Relaxed surfaces of PtZn4O6 (Immm)

Miller indices refer to the conventional cell with roughly a = 6.1 Å, b = 6.1 Å, c = 25.7 Å. A slab's termination, or an adsorbate's site, needn't be the most stable one. Unless it was free, the lattice is the bulk crystal's, which may come from another functional.

A (001) slab (24 O, 4 Pt and 16 Zn atoms), relaxed in r2SCAN with the first 15 atoms held:
44
Lattice="6.0508 0 0 0 6.105 0 0 0 25.0991" pbc="T T F"
Zn 3.025 0 11.352
O 1.565 1.665 11.389
O 4.486 1.665 11.389
Zn 0 3.052 11.376
Pt 3.025 3.052 11.394
O 1.565 4.44 11.389
O 4.486 4.44 11.389
O 3.025 0 13.348
O 3.025 3.052 13.412
Zn 1.573 1.471 13.54
Zn 4.477 1.471 13.54
Zn 1.573 4.634 13.54
Zn 4.477 4.634 13.54
O 0 3.052 13.631
O 0 0 13.657
Pt 6.049 0 7.129
O 4.507 1.276 7.159
O 1.276 1.542 7.152
Zn 0.006 3.057 7.151
O 4.773 4.562 7.152
O 1.54 4.825 7.162
Zn 3.026 6.1 7.152
O 0 6.104 9.056
Zn 1.527 1.571 9.226
Zn 4.507 1.554 9.228
Zn 4.523 4.533 9.227
Zn 1.543 4.553 9.233
O 3.025 0 9.333
O 6.05 3.052 9.257
O 3.025 3.053 9.38
O 1.318 1.529 15.632
O 4.731 1.493 15.622
O 1.325 4.546 15.624
O 4.738 4.582 15.628
Pt 6.008 3.037 15.663
Pt 0.049 6.089 15.678
Zn 3.916 1.681 17.523
Zn 2.137 4.733 17.533
O 5.615 2.955 17.689
O 0.45 6.005 17.711
Zn 1.162 1.696 17.935
Zn 4.898 4.751 17.932
O 2.559 2.925 18.087
O 3.501 5.978 18.084

A (001) slab (24 O, 4 Pt and 16 Zn atoms), relaxed in r2SCAN with the first 14 atoms held:
44
Lattice="6.0508 0 0 0 6.105 0 0 0 25.0817" pbc="T T F"
O 3.025 0 11.335
O 3.025 3.052 11.398
Zn 1.573 1.471 11.527
Zn 4.477 1.471 11.527
Zn 1.573 4.634 11.527
Zn 4.477 4.634 11.527
O 0 0 11.643
O 0 3.052 11.618
Pt 0 0 13.655
O 1.317 1.526 13.655
O 4.734 1.526 13.655
Pt 0 3.052 13.655
O 1.317 4.579 13.655
O 4.734 4.579 13.655
O 5.904 0.571 6.808
Zn 4.736 2.014 7.126
O 5.953 3.59 7.201
Zn 1.568 1.198 7.308
O 2.91 2.721 7.31
Zn 1.651 4.349 7.251
O 2.915 5.793 7.329
Zn 4.847 5.188 7.451
O 1.557 1.611 9.396
O 4.503 1.649 9.366
Pt 3.013 2.992 9.375
Zn 6.034 3.075 9.366
O 4.445 4.438 9.431
Zn 3.01 6.056 9.354
O 1.544 4.379 9.453
O 0.009 0.002 15.666
O 6.05 3.058 15.679
Zn 1.571 1.427 15.8
Zn 4.522 1.442 15.821
Zn 1.55 4.651 15.8
Zn 4.51 4.673 15.823
O 3.034 6.1 15.88
O 3.028 3.049 15.984
O 1.736 1.525 17.9
O 4.588 1.79 17.879
Zn 0.023 3.035 17.916
Pt 3.037 3.051 17.914
O 1.485 4.319 17.875
O 4.319 4.583 17.915
Zn 2.998 6.086 17.928

A (110) slab (72 O, 12 Pt and 48 Zn atoms), relaxed in r2SCAN with the first 44 atoms held:
132
Lattice="8.5955 0 0 -4.2978 12.8335 0 0 0 25.2426" pbc="T T F"
O 6.585 0 11.408
Pt 0 0 11.546
O 0 2.012 11.546
Zn 2.152 2.128 11.464
O 4.298 2.257 11.546
Pt 4.298 4.275 11.546
O 6.311 4.279 11.486
O 4.298 6.288 11.546
Zn -2.149 6.417 11.546
Zn 2.149 6.417 11.546
O 0 6.545 11.546
Pt 0 8.559 11.546
O 2.013 8.554 11.486
O 0 10.577 11.546
Zn -2.146 10.705 11.464
O 4.298 10.822 11.546
Zn 6.443 2.128 11.629
O 2.285 4.279 11.607
O -2.013 8.554 11.607
Zn 2.146 10.705 11.629
O 2.01 0 11.685
O 0.157 0 13.555
O 4.255 4.279 13.56
O -0.043 8.554 13.56
Pt 2.168 0 13.695
O 2.168 2.037 13.695
Zn -0.063 2.128 13.699
Zn 4.399 2.128 13.691
O 6.466 2.32 13.695
Zn 2.168 4.293 13.695
Zn 6.466 4.316 13.695
O 6.466 6.345 13.695
Zn 0.019 6.417 13.695
Zn 4.317 6.417 13.695
O 2.168 6.488 13.695
Zn -2.13 8.541 13.695
Zn 2.168 8.517 13.695
O 2.168 10.513 13.695
Zn 0.101 10.705 13.691
Zn 4.235 10.705 13.699
O -2.13 10.796 13.695
O 4.179 0 13.835
O 0.081 4.279 13.83
O 4.379 8.554 13.83
O -1.952 12.584 6.866
O 1.942 4.571 7.2
Zn 1.983 6.499 7.248
O -2.337 8.719 7.231
O 4.034 1.941 7.323
Zn 6.219 2.215 7.29
O 0.139 2.273 7.319
O 6.567 4.1 7.339
Pt -0.014 4.27 7.262
O -0.204 6.273 7.295
Zn -2.149 6.434 7.27
O 4.504 6.569 7.295
O 2.269 8.411 7.333
Pt 4.285 8.553 7.267
Zn 2.067 10.522 7.315
O 4.056 10.549 7.309
Zn -2.179 10.693 7.287
O 0.129 10.785 7.327
Pt -0.076 12.779 7.263
O 6.244 0.207 7.371
Zn 2.003 1.751 7.366
O 4.46 0.014 9.2
O -0.095 4.301 9.189
Zn 2.242 4.312 9.22
O 4.214 8.564 9.194
Zn 4.297 6.374 9.348
Zn -2.108 8.535 9.348
Zn 4.383 10.786 9.334
Pt 6.442 0.03 9.39
Zn 0.068 2.135 9.39
O 6.427 2.052 9.45
Zn 4.146 2.155 9.394
O 2.113 2.32 9.428
Zn 6.398 4.311 9.388
Zn -0.019 6.433 9.402
O 2.141 6.362 9.449
Zn 2.125 8.488 9.425
O -2.165 10.547 9.409
Zn -0.087 10.662 9.392
O 8.44 0.023 9.539
O 4.335 4.273 9.529
O -2.159 6.494 9.46
O 0.042 8.551 9.533
O 2.126 10.812 9.465
O 2.028 4.253 15.727
O -2.248 8.491 15.741
O -1.975 12.81 15.713
O 4.312 1.973 15.798
O 0.004 2.233 15.814
Zn 6.429 2.213 15.839
Pt 0.012 4.246 15.848
O 0.051 6.277 15.784
Zn 2.159 6.404 15.812
O 4.311 6.504 15.812
Pt 4.329 8.507 15.848
O 4.406 10.545 15.759
Zn -2.054 10.573 15.824
Zn 2.228 10.644 15.789
O 0.045 10.772 15.81
Zn 2.245 2.171 15.884
O 6.599 4.311 15.887
Zn -2.093 6.411 15.855
O 2.323 8.539 15.885
Pt 0.022 12.777 15.874
O 2.011 12.761 16.066
Zn 0.171 7.016 17.776
Zn 4.677 11.254 17.757
Zn 0.314 2.026 17.898
O 6.187 1.985 17.906
O 2.325 2.504 17.935
Zn 4.313 2.611 17.878
O -0.123 4.02 17.905
O 2.04 6.244 17.919
Zn 4.1 6.224 17.911
O -1.76 6.648 17.943
O 4.214 8.243 17.91
O -2.184 10.384 17.914
O 2.701 10.859 17.897
O 0.211 12.522 17.882
Pt 6.521 0.005 17.999
Zn 1.953 4.365 17.977
Zn -2.328 8.476 17.994
Zn -0.173 10.573 17.975
Zn 6.573 4.554 18.051
Zn 2.34 8.883 18.062
O 8.435 0.244 18.33
O 4.7 4.492 18.378
O 0.477 8.835 18.401

A (112) slab (72 O, 12 Pt and 48 Zn atoms), relaxed in r2SCAN with the first 44 atoms held:
132
Lattice="8.5955 0 0 -0.0383 13.534 0 0 0 25.9516" pbc="T T F"
O 4.255 3.418 11.185
Zn 6.45 10.177 11.238
Zn 2.168 3.388 11.318
Zn 6.466 3.411 11.325
O 0 10.029 11.275
O 0.081 3.333 11.442
Zn 2.146 10.125 11.394
O 4.298 10.262 11.353
O 2.287 12.213 11.86
O 6.466 5.335 11.969
Zn 0.019 5.402 11.992
Zn 4.317 5.402 11.992
O 2.168 5.47 12.015
Pt 4.298 12.169 11.992
O 6.308 12.125 12.124
O 8.553 7.472 12.543
O 4.336 0.543 12.631
Zn 6.488 0.68 12.59
Zn 2.184 0.627 12.746
O 0.038 0.775 12.709
Zn 2.168 7.394 12.659
Zn 6.466 7.417 12.667
O 4.379 7.386 12.799
Pt 0.038 2.689 13.35
O 2.051 2.712 13.293
O 2.168 9.287 13.293
O 6.621 2.674 13.408
Zn 0.101 9.47 13.35
Zn 4.235 9.468 13.358
O 6.466 9.555 13.383
O 4.454 11.531 13.897
O 0.038 4.598 13.989
Zn 2.187 4.72 14.03
Zn 6.485 4.72 14.03
Pt 6.466 11.487 14.03
O 4.336 4.842 14.07
O 8.477 11.443 14.162
Pt 4.336 6.751 14.71
O 6.349 6.766 14.651
O 6.466 13.419 14.677
Zn 0.101 13.506 14.702
Zn 4.235 13.504 14.709
O 2.206 0.153 14.766
O 2.323 6.728 14.766
O 8.329 5.194 6.965
O 0.374 11.632 7.256
Zn 2.275 11.64 7.309
O 4.61 4.805 7.364
Zn 6.521 4.939 7.359
O 4.073 11.319 7.458
O 6.697 0.115 7.667
Zn 1.214 4.682 7.92
Zn 4.176 6.647 7.931
Zn 8.438 6.92 7.895
Pt -0.006 13.529 7.892
Zn 5.619 12.166 8.005
O 2.065 0.079 8.058
O 2.084 6.526 8.083
O 6.426 6.952 8.097
O 4.068 8.578 8.382
Zn 2.419 1.896 8.623
O 8.469 1.862 8.594
Zn 2.184 8.506 8.604
Zn 6.443 1.861 8.681
O 4.445 2.087 8.697
O 0.224 8.724 8.669
Zn 6.054 8.718 8.714
Zn 8.462 10.719 8.979
O 6.415 10.595 9.129
O 2.301 3.784 9.174
Pt 4.359 4.026 9.225
Zn 4.085 10.414 9.243
O 6.336 4.071 9.302
O 2.087 10.881 9.455
O 0.153 12.894 9.729
O 4.298 5.909 9.964
Zn 6.459 6.103 9.988
Pt 2.146 12.848 9.966
O 0.019 6.169 10.059
Zn 2.242 6.166 10.06
O 4.147 12.859 10.111
O 2.162 1.242 10.636
Zn 8.544 1.401 10.595
Pt 0.018 8.119 10.638
Zn 4.442 1.359 10.692
O 6.488 1.496 10.749
O 2.026 8.124 10.67
O 6.59 8.128 10.721
O 4.388 8.692 15.245
Zn 6.48 2.028 15.316
O 8.552 2.026 15.259
Zn 2.145 8.773 15.301
Zn 2.142 1.998 15.399
Zn 6.624 8.671 15.365
O 0.05 8.948 15.354
O 4.432 1.945 15.593
O 2.152 3.93 15.941
O 6.592 10.788 15.937
Zn 0.039 3.953 16.044
O 6.553 4.21 16.027
Zn 4.279 4.082 16.07
Pt 0.014 10.8 16.076
O 1.999 10.734 16.259
O 4.31 6.064 16.604
O 0.179 12.774 16.619
O 4.2 12.998 16.798
Zn 6.287 6.052 16.91
Zn 2.376 6.368 16.917
Zn 2.175 12.96 17.046
Zn 7.23 0.005 17.338
O 6.417 7.982 17.281
O 2.554 8.286 17.29
Zn 4.551 8.511 17.283
Pt 4.337 1.412 17.445
O 6.354 1.625 17.354
O 2.371 1.43 17.518
Zn 5.32 11.573 17.606
O 4.315 3.311 17.974
Zn 2.118 3.383 17.986
Zn 6.57 3.433 18.033
O 0.069 3.654 18.018
O 0.183 10.038 17.983
Pt 2.243 10.129 18.096
Zn 7.937 8.361 18.317
O 4.188 10.171 18.261
O 1.879 5.344 18.462
O 6.779 5.246 18.679
O 6.762 12.276 18.71
Pt 0.051 5.573 18.84
O 1.844 11.943 18.828
Zn 8.552 11.863 18.906
O 8.542 7.223 19.678
